Relaxed structures from a DFT study of CH2CHCH adsorbed on Ni-terminated δ-Ni2Si(100) (axes b < a < c)

They can include metastable forms and reference structures, such as a clean host or a free molecule. Learned potentials proposed many of the starting structures, and made any amorphous part.

A slab (C3H4Ni48Si24), relaxed in rev-vdW-DF2 with the first 32 atoms held:
79
Lattice="10.2355 0 0 -0.551 10.2207 0 0 0 22.5" pbc="T T F"
Ni 0.311 1.679 6
Ni 7.85 4.234 6
Ni 5.154 6.789 6
Ni 2.457 9.344 6
Ni 4.737 0.949 6.646
Ni 2.041 3.504 6.646
Ni 9.58 6.059 6.646
Ni 6.883 8.614 6.646
Si 9.008 0.055 6.872
Si 6.311 2.61 6.872
Si 3.615 5.165 6.872
Si 0.918 7.72 6.872
Si 2.542 1.332 7.232
Si -0.155 3.887 7.232
Si 7.384 6.443 7.232
Si 4.687 8.998 7.232
Ni 8.507 2.226 7.459
Ni 5.81 4.782 7.459
Ni 3.114 7.337 7.459
Ni 0.417 9.892 7.459
Ni 6.777 0.401 8.104
Ni 4.081 2.956 8.104
Ni 1.384 5.511 8.104
Ni 8.923 8.067 8.104
Ni 0.762 2.154 8.508
Ni 8.3 4.709 8.508
Ni 5.604 7.264 8.508
Ni 2.907 9.819 8.508
Ni 9.268 0.329 9.154
Ni 6.571 2.884 9.154
Ni 3.874 5.439 9.154
Ni 1.178 7.994 9.154
Si 4.999 1.221 9.345
Si 9.837 6.318 9.26
Si 2.295 3.773 9.352
Si 7.138 8.896 9.361
Si 8.73 2.451 9.788
Si 6.042 5.011 9.79
Si 3.344 7.579 9.779
Si 0.63 10.145 9.791
Ni 2.781 1.578 9.915
Ni 7.621 6.696 9.877
Ni 4.913 9.24 9.926
Ni 0.076 4.129 9.954
Ni 7.17 0.815 10.527
Ni 4.484 3.398 10.539
Ni 1.826 5.941 10.556
Ni 9.311 8.521 10.571
Ni 5.2 6.824 11.024
Ni 2.487 9.401 11.04
Ni 0.376 1.772 11.061
Ni 7.902 4.245 11.079
Ni 9.601 6.036 11.455
Ni 4.718 0.934 11.575
Ni 1.992 3.538 11.588
Ni 6.88 8.55 11.6
Si 0.917 7.735 12.021
Si 2.522 1.351 12.239
Ni 8.475 2.101 12.181
Ni 5.779 4.743 12.218
Si 7.381 6.375 12.158
Ni 3.128 7.324 12.216
Ni 0.366 9.905 12.219
Si 6.258 2.532 12.295
Si 9.961 3.851 12.342
Si 3.554 5.106 12.253
Si 4.683 8.988 12.252
Si 8.372 10.102 12.346
Ni 6.736 0.344 12.906
Ni 4.048 2.929 12.89
Ni 1.359 5.624 12.939
Ni 8.987 7.801 12.976
C 0.272 4.363 14.073
C 9.183 6.542 14.536
H 0.922 3.649 14.595
C 0.113 5.637 14.664
H 8.243 5.988 14.67
H 9.234 7.379 15.256
H 0.766 5.858 15.521

A slab (C3H4Ni48Si24), relaxed in rev-vdW-DF2 with the first 32 atoms held:
79
Lattice="10.2355 0 0 -0.551 10.2207 0 0 0 22.5" pbc="T T F"
Ni 0.311 1.679 6
Ni 7.85 4.234 6
Ni 5.154 6.789 6
Ni 2.457 9.344 6
Ni 4.737 0.949 6.646
Ni 2.041 3.504 6.646
Ni 9.58 6.059 6.646
Ni 6.883 8.614 6.646
Si 9.008 0.055 6.872
Si 6.311 2.61 6.872
Si 3.615 5.165 6.872
Si 0.918 7.72 6.872
Si 2.542 1.332 7.232
Si -0.155 3.887 7.232
Si 7.384 6.443 7.232
Si 4.687 8.998 7.232
Ni 8.507 2.226 7.459
Ni 5.81 4.782 7.459
Ni 3.114 7.337 7.459
Ni 0.417 9.892 7.459
Ni 6.777 0.401 8.104
Ni 4.081 2.956 8.104
Ni 1.384 5.511 8.104
Ni 8.923 8.067 8.104
Ni 0.762 2.154 8.508
Ni 8.3 4.709 8.508
Ni 5.604 7.264 8.508
Ni 2.907 9.819 8.508
Ni 9.268 0.329 9.154
Ni 6.571 2.884 9.154
Ni 3.874 5.439 9.154
Ni 1.178 7.994 9.154
Si 4.997 1.218 9.333
Si 2.295 3.779 9.34
Si 9.842 6.33 9.338
Si 7.135 8.888 9.33
Si 8.727 2.464 9.791
Si 6.031 5.034 9.787
Si 3.337 7.573 9.781
Si 0.653 10.128 9.788
Ni 2.783 1.582 9.917
Ni 0.07 4.127 9.919
Ni 7.624 6.688 9.906
Ni 4.92 9.248 9.955
Ni 4.5 3.403 10.534
Ni 1.785 5.928 10.522
Ni 9.339 8.502 10.528
Ni 7.201 0.84 10.592
Ni 0.346 1.712 11.04
Ni 7.867 4.28 11.041
Ni 5.203 6.861 11.054
Ni 2.525 9.393 11.056
Ni 4.777 0.925 11.561
Ni 2.015 3.473 11.571
Ni 9.553 6.03 11.565
Ni 6.841 8.629 11.563
Si 8.955 0.009 12.177
Si 2.543 1.306 12.223
Ni 8.498 2.222 12.235
Si 6.269 2.607 12.168
Ni 5.761 4.791 12.227
Si 7.361 6.45 12.233
Ni 3.054 7.262 12.166
Ni 0.401 9.857 12.216
Si -0.171 3.873 12.25
Si 3.521 5.074 12.302
Si 0.848 7.642 12.28
Si 4.648 8.899 12.33
Ni 4.056 2.916 12.879
Ni 1.328 5.465 12.902
Ni 8.893 8.035 12.862
Ni 6.791 0.476 13.05
C 4.594 9.728 14.016
H 3.595 10.128 14.224
H 7.253 8.81 14.502
C 6.968 9.822 14.81
C 5.603 10.164 14.913
H 8.242 0.12 15.442
H 5.874 0.722 15.634

A slab (C3H4Ni48Si24), relaxed in rev-vdW-DF2 with the first 32 atoms held:
79
Lattice="10.2355 0 0 -0.551 10.2207 0 0 0 22.5" pbc="T T F"
Ni 0.311 1.679 6
Ni 7.85 4.234 6
Ni 5.154 6.789 6
Ni 2.457 9.344 6
Ni 4.737 0.949 6.646
Ni 2.041 3.504 6.646
Ni 9.58 6.059 6.646
Ni 6.883 8.614 6.646
Si 9.008 0.055 6.872
Si 6.311 2.61 6.872
Si 3.615 5.165 6.872
Si 0.918 7.72 6.872
Si 2.542 1.332 7.232
Si -0.155 3.887 7.232
Si 7.384 6.443 7.232
Si 4.687 8.998 7.232
Ni 8.507 2.226 7.459
Ni 5.81 4.782 7.459
Ni 3.114 7.337 7.459
Ni 0.417 9.892 7.459
Ni 6.777 0.401 8.104
Ni 4.081 2.956 8.104
Ni 1.384 5.511 8.104
Ni 8.923 8.067 8.104
Ni 0.762 2.154 8.508
Ni 8.3 4.709 8.508
Ni 5.604 7.264 8.508
Ni 2.907 9.819 8.508
Ni 9.268 0.329 9.154
Ni 6.571 2.884 9.154
Ni 3.874 5.439 9.154
Ni 1.178 7.994 9.154
Si 7.126 8.876 9.236
Si 4.984 1.23 9.377
Si 2.308 3.775 9.364
Si 9.847 6.325 9.356
Si 0.665 10.149 9.732
Si 8.734 2.483 9.781
Si 6.04 5.011 9.795
Si 3.336 7.582 9.806
Ni 0.089 4.137 9.941
Ni 7.629 6.693 9.896
Ni 4.909 9.242 9.917
Ni 2.781 1.579 9.959
Ni 7.121 0.89 10.54
Ni 4.498 3.392 10.545
Ni 1.809 5.946 10.538
Ni 9.431 8.507 10.575
Ni 0.374 1.687 11.033
Ni 7.927 4.319 11.022
Ni 5.188 6.785 11.083
Ni 2.364 9.385 11.104
Ni 6.881 8.573 11.42
Ni 4.738 0.858 11.632
Ni 2.018 3.478 11.597
Ni 9.549 6.096 11.609
Si 8.995 0.07 11.779
Ni 8.471 2.245 12.188
Ni 5.826 4.679 12.232
Si 7.353 6.424 12.229
Ni 3.083 7.302 12.225
Si 0.843 7.679 12.236
Si 4.689 8.938 12.224
Si 2.519 1.293 12.282
Si -0.166 3.9 12.278
Si 3.579 5.085 12.289
Si 6.231 2.421 12.378
Ni 0.305 9.877 12.555
Ni 4.042 2.896 12.904
Ni 1.361 5.491 12.897
Ni 6.994 0.154 12.97
Ni 8.736 8.144 12.974
C 7.311 9.199 14.237
H 10.03 0.852 14.377
C -0.5 10.007 14.452
H 6.606 8.503 14.714
C 8.614 9.132 14.775
H 0.395 9.823 15.059
H 8.786 8.407 15.585

A slab (C3H4Ni48Si24), relaxed in rev-vdW-DF2 with the first 32 atoms held:
79
Lattice="10.2355 0 0 -0.551 10.2207 0 0 0 22.5" pbc="T T F"
Ni 0.311 1.679 6
Ni 7.85 4.234 6
Ni 5.154 6.789 6
Ni 2.457 9.344 6
Ni 4.737 0.949 6.646
Ni 2.041 3.504 6.646
Ni 9.58 6.059 6.646
Ni 6.883 8.614 6.646
Si 9.008 0.055 6.872
Si 6.311 2.61 6.872
Si 3.615 5.165 6.872
Si 0.918 7.72 6.872
Si 2.542 1.332 7.232
Si -0.155 3.887 7.232
Si 7.384 6.443 7.232
Si 4.687 8.998 7.232
Ni 8.507 2.226 7.459
Ni 5.81 4.782 7.459
Ni 3.114 7.337 7.459
Ni 0.417 9.892 7.459
Ni 6.777 0.401 8.104
Ni 4.081 2.956 8.104
Ni 1.384 5.511 8.104
Ni 8.923 8.067 8.104
Ni 0.762 2.154 8.508
Ni 8.3 4.709 8.508
Ni 5.604 7.264 8.508
Ni 2.907 9.819 8.508
Ni 9.268 0.329 9.154
Ni 6.571 2.884 9.154
Ni 3.874 5.439 9.154
Ni 1.178 7.994 9.154
Si 4.999 1.219 9.341
Si 2.296 3.776 9.33
Si 9.839 6.33 9.332
Si 7.138 8.889 9.345
Si 8.726 2.459 9.783
Si 6.048 5.015 9.79
Si 3.335 7.572 9.799
Si 0.637 10.146 9.788
Ni 2.78 1.578 9.911
Ni 0.08 4.137 9.94
Ni 7.623 6.692 9.916
Ni 4.912 9.236 9.917
Ni 7.17 0.812 10.521
Ni 4.505 3.389 10.53
Ni 9.338 8.516 10.532
Ni 1.809 5.949 10.585
Ni 5.187 6.811 11.042
Ni 2.471 9.381 11.046
Ni 0.352 1.76 11.056
Ni 7.925 4.278 11.058
Ni 4.699 0.918 11.568
Ni 1.996 3.529 11.557
Ni 9.624 6.026 11.557
Ni 6.853 8.57 11.573
Si 2.505 1.35 12.236
Ni 8.424 2.134 12.166
Ni 5.808 4.737 12.221
Si 3.58 5.109 12.181
Si 7.404 6.403 12.23
Si 0.87 7.72 12.168
Si 4.661 8.972 12.243
Ni 0.361 9.906 12.22
Si 6.22 2.517 12.298
Si 10 3.783 12.31
Ni 3.098 7.319 12.25
Si 8.356 10.171 12.308
Ni 6.71 0.338 12.902
Ni 4.031 2.929 12.869
Ni 8.903 8.014 12.876
Ni 1.43 5.612 13.049
C -0.018 4.474 14.023
H 9.417 5.117 14.41
H 1.909 3.625 14.655
C 1.247 4.498 14.701
C 1.762 5.726 15.148
H 1.093 6.555 15.39
H 2.776 5.783 15.547

A slab (C3H4Ni48Si24), relaxed in rev-vdW-DF2 with the first 32 atoms held:
79
Lattice="10.2355 0 0 -0.551 10.2207 0 0 0 22.5" pbc="T T F"
Ni 0.311 1.679 6
Ni 7.85 4.234 6
Ni 5.154 6.789 6
Ni 2.457 9.344 6
Ni 4.737 0.949 6.646
Ni 2.041 3.504 6.646
Ni 9.58 6.059 6.646
Ni 6.883 8.614 6.646
Si 9.008 0.055 6.872
Si 6.311 2.61 6.872
Si 3.615 5.165 6.872
Si 0.918 7.72 6.872
Si 2.542 1.332 7.232
Si -0.155 3.887 7.232
Si 7.384 6.443 7.232
Si 4.687 8.998 7.232
Ni 8.507 2.226 7.459
Ni 5.81 4.782 7.459
Ni 3.114 7.337 7.459
Ni 0.417 9.892 7.459
Ni 6.777 0.401 8.104
Ni 4.081 2.956 8.104
Ni 1.384 5.511 8.104
Ni 8.923 8.067 8.104
Ni 0.762 2.154 8.508
Ni 8.3 4.709 8.508
Ni 5.604 7.264 8.508
Ni 2.907 9.819 8.508
Ni 9.268 0.329 9.154
Ni 6.571 2.884 9.154
Ni 3.874 5.439 9.154
Ni 1.178 7.994 9.154
Si 9.824 6.329 9.234
Si 5 1.219 9.35
Si 2.312 3.771 9.357
Si 7.136 8.892 9.375
Si 8.732 2.457 9.785
Si 6.038 5.017 9.794
Si 3.346 7.572 9.786
Si 0.646 10.146 9.773
Ni 2.784 1.581 9.94
Ni 0.09 4.14 9.88
Ni 7.607 6.691 9.92
Ni 4.924 9.238 9.948
Ni 7.194 0.832 10.539
Ni 4.499 3.401 10.544
Ni 9.308 8.533 10.539
Ni 1.821 5.931 10.582
Ni 0.378 1.765 11.028
Ni 7.895 4.251 11.064
Ni 5.186 6.823 11.053
Ni 2.495 9.377 11.063
Ni 9.57 6.051 11.416
Ni 4.727 0.929 11.581
Ni 2.01 3.534 11.609
Ni 6.901 8.538 11.63
Si 0.885 7.708 11.967
Ni 8.504 2.15 12.212
Si -0.198 3.875 12.183
Ni 5.787 4.748 12.226
Ni 0.374 9.916 12.181
Si 2.54 1.337 12.267
Si 6.27 2.535 12.281
Si 3.544 5.09 12.287
Si 7.402 6.39 12.258
Ni 3.091 7.292 12.25
Si 4.676 8.971 12.271
Si 8.374 10.139 12.307
Ni 6.738 0.351 12.907
Ni 4.064 2.919 12.908
Ni 1.212 5.55 13.015
Ni 9.046 7.895 12.987
H 9.002 4.83 14.182
C 0.164 7.274 14.223
C -0.163 4.776 14.422
H 0.756 8.085 14.676
C 0.454 6.018 14.814
H 0.125 3.883 14.983
H 1.186 5.988 15.631
